Relaxed structures from a DFT study of an N vacancy near the interface of Si3N4 on the polar faces of Al0.25Ga0.75N

They can include metastable forms and reference structures, such as a clean host or a free molecule. Learned potentials proposed many of the starting structures, and made any amorphous part.

A reaction's end (Al20Ga55H22N145Si50, charge +2), relaxed in r2SCAN:
292
Lattice="11.4786 0 0 -0.4415 11.4701 0 -0.3003 -0.2072 23.7841" pbc="T T T"
H 7.265 10.358 0.011
N 10.19 1.213 0.475
N 0.013 6.641 0.514
N 9.181 4.416 0.678
N 6.102 5.032 0.727
N 6.988 1.998 0.78
N 3.836 2.724 0.806
N 0.726 3.535 0.827
N 5.253 8.091 0.838
N 2.129 8.948 0.793
N 10.559 9.694 0.815
N 4.303 11.101 0.769
N 1.632 0.446 0.948
N 8.298 7.385 0.914
N 7.465 10.447 0.997
Ga 8.743 2.503 1.227
N 3.081 5.838 1.22
Al 0.384 1.687 1.35
Al 4.863 6.322 1.339
Ga 1.697 7.148 1.277
Ga 10.124 7.876 1.323
Al 9.244 10.987 1.299
Ga 6.532 0.297 1.413
Ga 3.363 0.902 1.425
Ga 5.689 3.204 1.38
Ga 2.534 4.002 1.396
Ga 10.941 4.896 1.404
Ga 7.844 5.58 1.427
Al 0.829 10.221 1.398
Ga 6.994 8.662 1.524
Ga 3.909 9.36 1.476
Al 3.057 5.875 3.141
N 8.787 2.525 3.246
N 9.227 10.95 3.223
N 0.356 1.779 3.272
N 5.652 3.338 3.343
N 10.971 4.877 3.34
N 4.871 6.364 3.29
N 1.698 7.154 3.342
N 10.104 7.851 3.297
N 0.861 10.094 3.311
N 6.524 0.219 3.363
N 3.49 0.976 3.376
N 2.574 4.069 3.379
N 7.824 5.553 3.355
N 6.946 8.628 3.436
N 3.894 9.328 3.402
Ga 1.684 0.464 3.905
Ga 10.093 1.253 3.934
Ga 6.991 2.026 3.917
Ga 9.193 4.291 3.934
Ga 10.545 9.669 3.911
Ga 3.903 2.772 3.989
Ga 0.809 3.536 3.962
Al 6.082 5.069 3.953
Ga 8.322 7.351 3.954
Al 5.217 8.092 3.997
Al 2.138 8.881 3.979
Ga 7.453 10.449 3.957
Ga 4.343 11.16 4.022
Ga -0.041 6.638 4.055
H 2.988 5.589 5.119
N 6.094 5.046 5.843
N 1.696 0.462 5.883
N 10.091 1.224 5.889
N 6.971 1.96 5.892
N 3.884 2.753 5.933
N 0.782 3.536 5.923
N 9.234 4.29 5.89
N 8.338 7.35 5.894
N 5.186 8.118 5.88
N 2.168 8.865 5.884
N 10.542 9.655 5.867
N 7.418 10.455 5.91
N 4.367 11.128 5.973
N 2.975 5.806 6.107
Al 6.542 0.213 6.531
Ga 8.735 2.47 6.519
Ga 5.662 3.258 6.545
Ga 7.863 5.554 6.499
Al 1.774 7.177 6.55
Ga 10.091 7.898 6.508
Ga 6.975 8.652 6.504
Al 3.909 9.376 6.529
Ga 9.198 10.915 6.546
Ga 3.457 0.954 6.572
Ga 0.374 1.701 6.569
Ga 2.548 3.952 6.642
Al 10.926 4.635 6.572
Ga 4.837 6.331 6.571
Ga 0.827 10.161 6.557
N 6.533 0.209 8.431
N 10.988 4.784 8.414
N 7.816 5.544 8.425
N 1.705 7.095 8.39
N 10.11 7.891 8.437
N 6.941 8.618 8.44
N 3.917 9.318 8.41
N 3.42 0.993 8.528
N 0.41 1.693 8.53
N 8.753 2.495 8.452
N 5.623 3.279 8.496
N 4.826 6.311 8.503
N 0.844 10.187 8.518
N 9.209 10.903 8.489
N 2.6 3.978 8.554
Ga 9.175 4.301 9.049
Ga -0.055 6.595 9.048
Ga 8.305 7.35 9.015
Ga 10.079 1.223 9.126
Ga 6.974 1.989 9.108
Al 3.907 2.733 9.148
Al 6.104 5.019 9.079
Ga 3.019 5.801 9.123
Al 5.221 8.091 9.054
Ga 2.153 8.871 9.141
Ga 7.423 10.403 9.095
Ga 4.309 11.127 9.082
Al 1.716 0.448 9.186
Ga 0.833 3.49 9.19
Ga 10.559 9.691 9.199
N 8.345 7.375 10.915
N 5.209 8.083 10.927
N 3.907 2.75 11.03
N 9.193 4.306 10.956
N 6.128 4.991 10.959
N -0.021 6.631 10.952
N 7.428 10.405 11.047
N 4.26 11.041 11.012
N 1.68 0.444 11.097
N 10.064 1.286 11.059
N 7.038 1.974 11.067
N 2.961 5.834 11.05
N 2.179 8.798 11.087
N 0.808 3.482 11.16
N 10.555 9.744 11.203
Ga 6.462 0.162 11.603
Al 8.784 2.57 11.594
Ga 10.96 4.859 11.556
Ga 7.858 5.617 11.6
Ga 4.784 6.267 11.576
Ga 10.095 7.895 11.615
Ga 6.984 8.591 11.574
Al 3.929 9.263 11.63
Ga 3.468 0.953 11.739
Al 0.344 1.686 11.68
Ga 5.672 3.219 11.664
Al 1.667 7.063 11.693
Ga 2.606 4.045 11.808
Ga 9.124 11.017 11.776
Ga 0.94 10.109 11.889
H 3.67 1.094 13.307
H 0.212 1.469 13.25
N 6.095 0.013 13.43
N 8.943 2.942 13.393
N 10.791 5.198 13.466
N 8.075 5.768 13.505
N 5.008 6.106 13.463
N 9.992 7.815 13.499
N 6.98 8.277 13.453
N 1.392 7.146 13.554
N 4.057 8.691 13.564
N 5.581 3.137 13.742
N 2.955 4.275 13.668
N 9.027 -0.013 13.803
N 1.57 9.825 13.815
H -0.019 4.531 13.891
H 6.552 3.391 13.961
Si 9.144 4.562 13.951
Si 8.395 7.414 14.016
H 4.258 9.623 13.966
Si -0.214 6.839 14.127
Si 5.489 7.616 14.053
Si 4.558 4.654 14.226
H 0.444 2.644 14.307
Si 2.381 8.338 14.325
H 9.326 10.964 14.361
Si 5.622 1.343 14.472
Si 6.962 11.176 14.49
Si 8.846 1.717 14.575
N 0.55 3.389 15.008
Si 2.173 3.895 15.13
Si 0.895 10.604 15.11
N 7.272 1.377 15.158
N 1.527 0.805 15.377
N 10.669 10.646 15.532
N 9.2 4.315 15.616
N 3.373 2.738 15.715
N 8.465 7.855 15.718
N 4.663 0.464 15.777
N 10.099 1.834 15.776
N 5.689 7.65 15.761
N 6.588 10.17 15.79
N -0.383 6.791 15.875
Si 10.617 3.455 16.037
N 4.713 4.836 15.954
N 2.806 8.043 16.011
Si -0.097 0.805 16.139
Si 3.025 1.175 16.146
H 9.037 5.108 16.224
N 1.951 5.252 16.251
Si 7.036 8.584 16.301
N 1.283 10.02 16.749
Si 4.541 3.344 16.847
Si 9.805 7.583 16.754
Si 4.37 7.927 16.753
Si 5.269 10.858 16.781
H 6.432 2.071 16.933
Si 0.502 5.75 17.009
Si 3.444 5.393 17.058
Si -0.367 10.194 17.152
N 4.245 9.573 17.391
N 11.078 4.208 17.477
Si 2.508 9.166 17.453
N 5.701 2.365 17.588
H 6.808 6.04 17.691
N 2.593 1.347 17.794
N 10.301 8.913 17.799
N -0.145 0.31 17.865
N 9.398 6.432 17.945
N 6.859 0.115 18.032
N 4.052 6.701 17.957
N 7.084 8.762 18.013
N 3.494 4.005 18.063
H 2.022 0.615 18.19
N 0.606 6.743 18.448
H 8.765 2.136 18.471
Si 7.926 5.988 18.645
Si 7.375 10.354 18.737
Si 2.661 2.732 18.789
Si 10.066 3.883 18.912
Si 5.926 1.267 19.005
N 9.641 2.202 18.985
N 8.357 4.424 19.193
Si 10.565 6.511 19.226
N 2.107 8.85 19.193
Si 10.358 0.679 19.271
N 8.978 10.666 19.369
Si 10.111 9.294 19.5
Si 6.498 8.121 19.571
Si 4.273 6.28 19.674
N 4.978 -0.066 19.81
N 1.286 3.027 19.822
Si 1.608 7.269 19.789
N 10.929 4.979 19.945
N 3.787 2.31 19.993
N 5.43 4.905 20.024
N 2.565 5.86 20.139
N 7.493 6.857 20.102
N 4.891 7.922 20.132
N 6.39 2.471 20.231
N 9.899 7.768 20.178
N 6.637 9.75 20.176
Si 7.111 4.034 20.277
N 2.137 0.316 20.368
Si 1.713 10.062 20.436
Si 1.13 4.656 20.462
N -0.03 9.883 20.465
Si 3.77 0.743 20.638
Si 4.888 3.372 20.595
Si 4.78 9.732 20.654
Si 1.122 1.594 20.901
N 10.983 0.935 20.999
H -0.391 10.696 20.979
Si 8.684 7.374 21.315
N 0.705 7.373 21.421
H 0.168 8.242 21.375
N 3.134 9.873 21.538
Si 7.26 10.087 21.77
N 8.364 0.279 22.016
N 7.352 4.31 22.023
N 0.784 4.837 22.193
N 9.534 6.026 22.21
N 8.199 8.737 22.191
H 7.555 0.831 22.322
N 4.073 0.944 22.321
N 4.499 3.66 22.258
N 5.53 10.142 22.268
Si 9.802 1.254 22.352
N 1.657 2.298 22.396
N 10.102 3.038 22.373
H 5.471 6.149 22.384
Si -0.184 6.242 22.459
Si 8.956 4.406 22.675
Si 5.779 4.749 22.749
Si 4.05 10.832 22.796
Si 3.421 2.413 22.861
Si 0.352 3.351 22.874
H 5.01 8.017 23.608
H 1.91 8.761 23.554
H 10.199 9.456 23.574
H 7.949 7.352 23.685

A reaction's end (Al20Ga55H22N145Si50, charge +2), relaxed in r2SCAN:
292
Lattice="11.4786 0 0 -0.4415 11.4701 0 -0.3003 -0.2072 23.7841" pbc="T T T"
H 7.254 10.332 0.01
N 10.191 1.203 0.468
N 0.035 6.637 0.539
N 9.175 4.412 0.684
N 6.98 1.986 0.789
N 3.824 2.721 0.827
N 0.742 3.528 0.838
N 6.076 5.036 0.755
N 2.117 8.899 0.837
N 10.556 9.682 0.811
N 4.297 11.083 0.77
N 8.297 7.381 0.91
N 5.234 8.047 0.897
N 1.629 0.422 0.953
N 3.084 5.815 0.997
N 7.459 10.43 0.996
Ga 8.742 2.487 1.183
Al 0.396 1.684 1.335
Ga 10.134 7.858 1.306
Al 9.242 10.971 1.285
Ga 6.523 0.278 1.399
Ga 3.358 0.898 1.415
Ga 5.676 3.199 1.37
Ga 2.569 4.089 1.443
Ga 10.959 4.892 1.377
Ga 7.819 5.582 1.404
Al 4.761 6.278 1.436
Ga 1.769 7.058 1.362
Al 0.832 10.191 1.393
Ga 6.975 8.642 1.516
Ga 3.896 9.336 1.475
N 8.78 2.489 3.232
N 9.223 10.935 3.218
N 0.351 1.76 3.264
N 5.654 3.323 3.344
N 10.966 4.86 3.321
N 7.816 5.545 3.345
N 10.091 7.842 3.291
N 0.854 10.076 3.313
N 6.519 0.203 3.358
N 3.487 0.955 3.371
N 2.571 4.051 3.401
N 4.822 6.333 3.367
N 1.713 7.114 3.401
N 6.938 8.618 3.435
N 3.889 9.319 3.408
Ga 9.182 4.254 3.796
Ga 1.684 0.447 3.889
Ga 10.099 1.232 3.908
Ga 6.979 2.009 3.881
Ga 0.808 3.515 3.939
Al 6.076 5.055 3.948
Al 3.039 5.824 3.885
Ga 8.309 7.349 3.939
Ga 10.543 9.655 3.9
Ga 7.449 10.438 3.942
Ga 3.899 2.749 3.97
Ga -0.047 6.633 4.017
Al 5.209 8.082 3.996
Al 2.134 8.869 3.977
Ga 4.336 11.143 4.01
H 9.554 5.477 5.5
N 9.314 4.517 5.821
N 6.082 5.036 5.843
N 2.99 5.836 5.832
N 1.697 0.454 5.875
N 10.108 1.234 5.877
N 6.977 1.964 5.875
N 3.9 2.744 5.918
N 0.805 3.523 5.908
N 8.331 7.355 5.894
N 5.192 8.131 5.882
N 2.174 8.871 5.885
N 10.545 9.649 5.861
N 7.426 10.466 5.904
N 4.367 11.134 5.968
Al 6.531 0.201 6.521
Ga 5.655 3.256 6.538
Ga 2.598 4.04 6.529
Ga 4.771 6.329 6.516
Al 1.855 7.148 6.507
Ga 10.109 7.886 6.504
Ga 6.97 8.665 6.498
Al 3.911 9.384 6.52
Ga 9.212 10.893 6.541
Ga 3.454 0.961 6.561
Ga 0.407 1.707 6.566
Ga 8.703 2.305 6.56
Al 11.041 4.651 6.611
Ga 7.752 5.615 6.554
Ga 0.835 10.152 6.551
N 6.543 0.221 8.421
N 8.766 2.514 8.436
N 11.006 4.787 8.432
N 7.815 5.555 8.447
N 1.721 7.091 8.356
N 10.116 7.897 8.435
N 6.95 8.628 8.435
N 3.925 9.328 8.403
N 3.425 0.999 8.518
N 0.423 1.7 8.524
N 5.633 3.284 8.486
N 2.617 4.003 8.482
N 4.826 6.315 8.467
N 0.848 10.189 8.512
N 9.217 10.914 8.482
Ga 9.19 4.322 9.047
Ga -0.033 6.613 9.04
Ga 8.315 7.371 9.023
Al 5.224 8.092 9.035
Ga 10.104 1.226 9.129
Ga 6.966 1.997 9.112
Al 3.904 2.748 9.116
Al 6.091 5.028 9.078
Ga 3.028 5.805 9.104
Ga 2.161 8.87 9.124
Ga 7.429 10.412 9.093
Ga 4.313 11.135 9.075
Al 1.727 0.447 9.179
Ga 0.872 3.496 9.174
Ga 10.567 9.697 9.198
N 9.199 4.312 10.947
N -0.012 6.639 10.943
N 8.351 7.382 10.917
N 5.215 8.086 10.912
N 3.907 2.761 11.005
N 6.128 4.998 10.954
N 2.966 5.839 11.035
N 7.433 10.413 11.042
N 4.267 11.048 11.004
N 1.685 0.447 11.088
N 10.069 1.295 11.052
N 7.045 1.984 11.06
N 0.823 3.489 11.143
N 2.184 8.802 11.073
N 10.56 9.752 11.199
Ga 10.972 4.865 11.546
Ga 6.466 0.167 11.603
Al 8.789 2.579 11.592
Ga 7.86 5.624 11.597
Ga 4.785 6.276 11.573
Ga 10.103 7.901 11.615
Ga 6.986 8.597 11.571
Al 3.934 9.267 11.619
Ga 3.472 0.963 11.725
Al 0.355 1.695 11.671
Ga 5.67 3.226 11.658
Al 1.675 7.069 11.687
Ga 2.615 4.054 11.804
Ga 9.129 11.023 11.78
Ga 0.949 10.113 11.885
H 0.22 1.482 13.24
H 3.667 1.107 13.291
N 6.101 0.022 13.427
N 8.949 2.949 13.387
N 6.984 8.283 13.447
N 10.798 5.202 13.456
N 8.08 5.773 13.498
N 5.012 6.114 13.458
N 1.397 7.153 13.546
N 9.997 7.82 13.496
N 4.062 8.698 13.554
N 5.585 3.143 13.732
N 2.961 4.282 13.662
N 9.034 -0.007 13.797
N 1.575 9.832 13.808
H 6.558 3.398 13.948
H -0.014 4.534 13.884
Si 9.152 4.569 13.946
Si 8.399 7.42 14.015
H 4.262 9.631 13.955
Si -0.208 6.844 14.126
Si 5.493 7.624 14.051
Si 4.562 4.662 14.224
H 0.452 2.649 14.305
Si 2.387 8.344 14.322
H 9.334 10.972 14.358
Si 5.629 1.351 14.474
Si 6.968 11.182 14.489
Si 8.853 1.725 14.572
N 0.556 3.397 15.001
Si 2.178 3.902 15.127
Si 0.9 10.608 15.106
N 7.28 1.385 15.154
N 1.533 0.81 15.372
N 10.673 10.652 15.526
N 9.206 4.32 15.61
N 3.38 2.744 15.708
N 8.468 7.859 15.715
N 4.669 0.472 15.773
N 10.107 1.84 15.767
N 5.693 7.658 15.757
N 6.594 10.177 15.789
N -0.38 6.793 15.871
Si 10.624 3.461 16.035
N 4.717 4.842 15.95
N 2.812 8.049 16.004
Si -0.092 0.809 16.137
Si 3.029 1.183 16.143
H 9.04 5.109 16.222
N 1.955 5.259 16.247
Si 7.04 8.59 16.302
N 1.286 10.022 16.742
Si 4.546 3.35 16.847
Si 9.808 7.585 16.753
Si 4.374 7.932 16.752
Si 5.274 10.866 16.783
H 6.441 2.081 16.941
Si 0.505 5.754 17.009
Si 3.447 5.399 17.058
Si -0.365 10.197 17.147
N 4.246 9.58 17.386
N 11.081 4.212 17.474
Si 2.51 9.171 17.453
N 5.705 2.374 17.59
H 6.81 6.046 17.697
N 2.596 1.355 17.79
N 10.302 8.917 17.794
N -0.141 0.315 17.859
N 9.4 6.433 17.943
N 6.857 0.122 18.034
N 4.056 6.707 17.956
N 7.086 8.767 18.012
N 3.496 4.01 18.058
H 2.036 0.619 18.192
N 0.608 6.749 18.445
H 8.751 2.142 18.493
Si 7.929 5.993 18.651
Si 7.375 10.361 18.737
Si 2.669 2.737 18.791
Si 10.065 3.887 18.912
Si 5.923 1.277 19.014
N 9.644 2.207 18.977
N 8.358 4.43 19.202
Si 10.568 6.513 19.226
N 2.108 8.854 19.189
Si 10.361 0.684 19.267
N 8.981 10.671 19.361
Si 10.113 9.298 19.496
Si 6.501 8.125 19.573
Si 4.274 6.283 19.677
N 4.981 -0.061 19.815
N 1.295 3.031 19.824
Si 1.609 7.273 19.792
N 10.93 4.981 19.941
N 3.804 2.308 19.985
N 5.427 4.908 20.028
N 2.565 5.864 20.134
N 7.499 6.864 20.106
N 4.894 7.927 20.13
N 6.399 2.478 20.24
N 9.902 7.773 20.174
N 6.641 9.754 20.176
Si 7.109 4.047 20.292
N 2.141 0.321 20.365
Si 1.716 10.067 20.434
Si 1.13 4.659 20.466
N -0.027 9.889 20.457
Si 3.773 0.746 20.647
Si 4.892 3.374 20.609
Si 4.782 9.736 20.656
Si 1.126 1.599 20.902
N 10.986 0.941 20.992
H -0.389 10.701 20.974
Si 8.693 7.38 21.32
N 0.708 7.377 21.421
H 0.166 8.242 21.376
N 3.137 9.877 21.533
Si 7.261 10.094 21.77
N 8.365 0.287 22.004
N 7.345 4.327 22.039
N 0.779 4.834 22.188
N 9.546 6.036 22.223
N 8.208 8.748 22.19
H 7.55 0.848 22.276
N 4.068 0.946 22.331
Si 9.804 1.261 22.342
N 4.5 3.656 22.268
N 5.532 10.149 22.268
N 1.658 2.295 22.399
N 10.101 3.041 22.379
H 5.465 6.16 22.392
Si -0.163 6.247 22.483
Si 8.956 4.413 22.678
Si 5.756 4.764 22.775
Si 4.046 10.829 22.797
Si 3.415 2.418 22.884
Si 0.365 3.354 22.888
H 1.889 8.663 23.598
H 10.2 9.446 23.57
H 7.946 7.352 23.682
H 4.964 7.899 23.659

A reaction's end (Al20Ga55H22N145Si50, charge +2), relaxed in r2SCAN:
292
Lattice="11.4786 0 0 -0.4415 11.4701 0 -0.3003 -0.2072 23.7841" pbc="T T T"
H 7.25 10.326 0.009
N 10.187 1.201 0.464
N 0.03 6.637 0.54
N 9.166 4.412 0.677
N 6.984 1.986 0.787
N 3.826 2.719 0.825
N 0.735 3.529 0.844
N 6.077 5.034 0.759
N 2.117 8.894 0.84
N 10.555 9.682 0.81
N 4.298 11.081 0.77
N 8.294 7.375 0.912
N 5.235 8.046 0.897
N 1.634 0.414 0.953
N 3.084 5.819 1.008
N 7.457 10.427 0.994
Ga 8.739 2.498 1.209
Al 0.391 1.67 1.311
Ga 10.128 7.86 1.304
Al 9.237 10.971 1.283
Ga 6.526 0.28 1.401
Ga 3.363 0.896 1.411
Ga 5.68 3.197 1.374
Ga 2.575 4.089 1.427
Ga 10.933 4.896 1.375
Ga 7.821 5.575 1.421
Al 4.765 6.278 1.437
Ga 1.762 7.056 1.367
Al 0.831 10.185 1.392
Ga 6.977 8.639 1.519
Ga 3.897 9.334 1.475
N 0.341 1.732 3.248
N 8.784 2.514 3.24
N 9.219 10.937 3.217
N 5.652 3.322 3.346
N 10.948 4.865 3.316
N 10.088 7.847 3.287
N 0.854 10.071 3.313
N 6.522 0.205 3.358
N 3.489 0.954 3.371
N 2.564 4.044 3.393
N 7.813 5.548 3.354
N 4.822 6.333 3.368
N 1.706 7.107 3.412
N 6.939 8.616 3.435
N 3.889 9.318 3.409
Ga 0.779 3.491 3.805
Ga 1.689 0.438 3.87
Ga 10.077 1.236 3.909
Ga 6.988 2.011 3.9
Ga 9.174 4.283 3.918
Al 3.045 5.823 3.87
Ga 8.311 7.343 3.948
Ga 10.538 9.657 3.901
Ga 7.447 10.434 3.943
Ga 3.901 2.747 3.964
Al 6.079 5.054 3.955
Ga -0.069 6.635 4.019
Al 5.213 8.083 3.995
Al 2.136 8.864 3.976
Ga 4.343 11.143 4.012
H 1.142 4.687 5.513
N 0.797 3.764 5.839
N 6.094 5.036 5.846
N 2.995 5.825 5.837
N 1.709 0.466 5.865
N 10.11 1.241 5.878
N 6.989 1.948 5.883
N 3.915 2.733 5.918
N 9.2 4.287 5.881
N 8.336 7.352 5.891
N 5.196 8.133 5.881
N 2.183 8.874 5.886
N 10.547 9.646 5.862
N 7.429 10.458 5.903
N 4.377 11.133 5.97
Al 6.551 0.211 6.524
Ga 8.735 2.476 6.516
Ga 5.693 3.247 6.534
Ga 7.841 5.565 6.495
Ga 4.807 6.331 6.514
Al 1.88 7.157 6.522
Ga 10.109 7.867 6.491
Ga 6.982 8.652 6.499
Al 3.924 9.387 6.523
Ga 0.835 10.137 6.549
Ga 9.201 10.899 6.539
Ga 3.475 0.953 6.568
Ga 0.364 1.579 6.599
Ga 2.718 4.036 6.607
Al 10.833 4.731 6.588
N 6.541 0.214 8.425
N 8.758 2.501 8.448
N 10.979 4.796 8.416
N 7.819 5.553 8.423
N 1.722 7.092 8.362
N 10.117 7.9 8.429
N 6.951 8.626 8.436
N 3.924 9.327 8.405
N 3.427 1 8.521
N 0.422 1.715 8.508
N 5.633 3.281 8.486
N 2.624 4.002 8.512
N 4.825 6.315 8.466
N 0.849 10.197 8.508
N 9.219 10.915 8.481
Ga -0.042 6.613 9.037
Ga 8.314 7.358 9.011
Al 5.228 8.092 9.036
Ga 10.074 1.233 9.127
Ga 6.978 1.991 9.106
Al 3.918 2.74 9.136
Ga 9.167 4.308 9.056
Al 6.103 5.028 9.062
Ga 3.035 5.819 9.119
Ga 2.161 8.874 9.128
Ga 7.429 10.408 9.092
Ga 4.32 11.131 9.079
Al 1.733 0.45 9.183
Ga 0.849 3.522 9.155
Ga 10.564 9.695 9.194
N 6.13 4.998 10.946
N -0.012 6.64 10.941
N 8.351 7.381 10.91
N 5.214 8.086 10.912
N 3.909 2.759 11.017
N 9.196 4.312 10.956
N 2.967 5.842 11.041
N 7.434 10.412 11.043
N 4.265 11.047 11.007
N 1.682 0.451 11.084
N 10.073 1.294 11.052
N 7.043 1.981 11.063
N 0.819 3.494 11.125
N 2.182 8.804 11.074
N 10.56 9.751 11.196
Ga 10.967 4.868 11.545
Ga 6.466 0.168 11.604
Al 8.788 2.577 11.594
Ga 7.859 5.625 11.596
Ga 4.791 6.274 11.572
Ga 10.1 7.9 11.611
Ga 6.988 8.596 11.567
Al 3.934 9.266 11.62
Ga 3.471 0.96 11.732
Al 0.354 1.701 11.667
Ga 5.676 3.227 11.658
Al 1.672 7.071 11.688
Ga 2.612 4.053 11.802
Ga 9.13 11.022 11.778
Ga 0.945 10.114 11.885
H 0.233 1.5 13.237
H 3.651 1.098 13.297
N 6.098 0.023 13.429
N 8.949 2.947 13.389
N 6.982 8.282 13.445
N 10.797 5.202 13.456
N 8.078 5.773 13.499
N 5.012 6.112 13.458
N 1.395 7.155 13.547
N 9.995 7.82 13.494
N 4.06 8.697 13.554
N 5.583 3.144 13.735
N 2.956 4.281 13.661
N 9.032 -0.007 13.798
N 1.572 9.833 13.807
H -0.015 4.535 13.885
Si 9.15 4.568 13.945
H 6.555 3.4 13.953
Si 8.397 7.42 14.014
H 4.261 9.63 13.955
Si -0.211 6.845 14.125
Si 5.491 7.623 14.05
Si 4.559 4.661 14.224
H 0.449 2.651 14.306
Si 2.384 8.345 14.322
H 9.332 10.972 14.359
Si 5.63 1.351 14.477
Si 6.966 11.182 14.489
Si 8.852 1.724 14.574
N 0.553 3.398 15.003
Si 2.175 3.903 15.128
Si 0.897 10.609 15.107
N 7.279 1.384 15.156
N 1.53 0.811 15.374
N 10.671 10.652 15.527
N 9.204 4.322 15.609
N 3.376 2.745 15.709
N 8.466 7.86 15.714
N 4.667 0.473 15.774
N 10.105 1.84 15.77
N 5.69 7.658 15.757
N 6.591 10.177 15.789
N -0.382 6.794 15.87
Si 10.621 3.461 16.036
N 4.713 4.843 15.95
N 2.809 8.05 16.004
Si -0.094 0.81 16.14
Si 3.026 1.184 16.145
H 9.037 5.111 16.22
N 1.952 5.26 16.247
Si 7.038 8.59 16.301
N 1.284 10.022 16.743
Si 4.542 3.351 16.848
Si 9.805 7.586 16.753
Si 4.372 7.933 16.751
Si 5.271 10.866 16.783
H 6.438 2.082 16.942
Si 0.502 5.755 17.01
Si 3.443 5.4 17.058
Si -0.367 10.197 17.148
N 4.244 9.58 17.386
N 11.078 4.213 17.475
Si 2.508 9.171 17.453
N 5.701 2.375 17.59
H 6.808 6.046 17.696
N 2.594 1.357 17.791
N 10.299 8.917 17.794
N -0.143 0.315 17.86
N 9.397 6.434 17.943
N 6.855 0.123 18.034
N 4.052 6.708 17.956
N 7.083 8.768 18.011
N 3.492 4.011 18.059
H 2.034 0.619 18.193
N 0.605 6.75 18.446
H 8.748 2.143 18.494
Si 7.926 5.993 18.651
Si 7.373 10.361 18.737
Si 2.665 2.738 18.793
Si 10.063 3.888 18.913
Si 5.921 1.278 19.013
N 9.642 2.207 18.978
N 8.355 4.43 19.202
Si 10.565 6.514 19.226
N 2.105 8.855 19.19
Si 10.358 0.684 19.268
N 8.978 10.672 19.362
Si 10.111 9.299 19.497
Si 6.498 8.126 19.572
Si 4.271 6.284 19.678
N 4.978 -0.059 19.814
N 1.291 3.032 19.827
Si 1.605 7.273 19.793
N 10.928 4.983 19.942
N 3.798 2.311 19.989
N 5.423 4.909 20.027
N 2.562 5.864 20.135
N 7.496 6.865 20.105
N 4.891 7.927 20.129
N 6.394 2.479 20.239
N 9.9 7.773 20.174
N 6.638 9.755 20.175
Si 7.105 4.048 20.291
N 2.137 0.322 20.367
Si 1.713 10.067 20.435
Si 1.127 4.66 20.468
N -0.031 9.89 20.459
Si 3.77 0.747 20.647
Si 4.889 3.375 20.609
Si 4.779 9.736 20.655
Si 1.121 1.6 20.905
N 10.981 0.941 20.994
H -0.392 10.702 20.974
Si 8.69 7.382 21.32
N 0.705 7.378 21.422
H 0.163 8.242 21.377
N 3.134 9.878 21.533
Si 7.258 10.095 21.769
N 8.359 0.289 22.003
N 7.341 4.328 22.036
N 0.776 4.836 22.192
N 9.542 6.037 22.222
N 8.206 8.751 22.189
H 7.546 0.847 22.288
N 4.065 0.945 22.332
Si 9.798 1.262 22.343
N 4.498 3.657 22.269
N 5.53 10.148 22.267
N 1.653 2.295 22.404
N 10.099 3.042 22.378
H 5.463 6.159 22.395
Si -0.168 6.248 22.483
Si 8.95 4.413 22.676
Si 5.756 4.763 22.779
Si 4.045 10.828 22.797
Si 3.415 2.417 22.882
Si 0.358 3.356 22.89
H 1.888 8.654 23.601
H 10.197 9.448 23.569
H 7.94 7.335 23.683
H 4.966 7.899 23.659
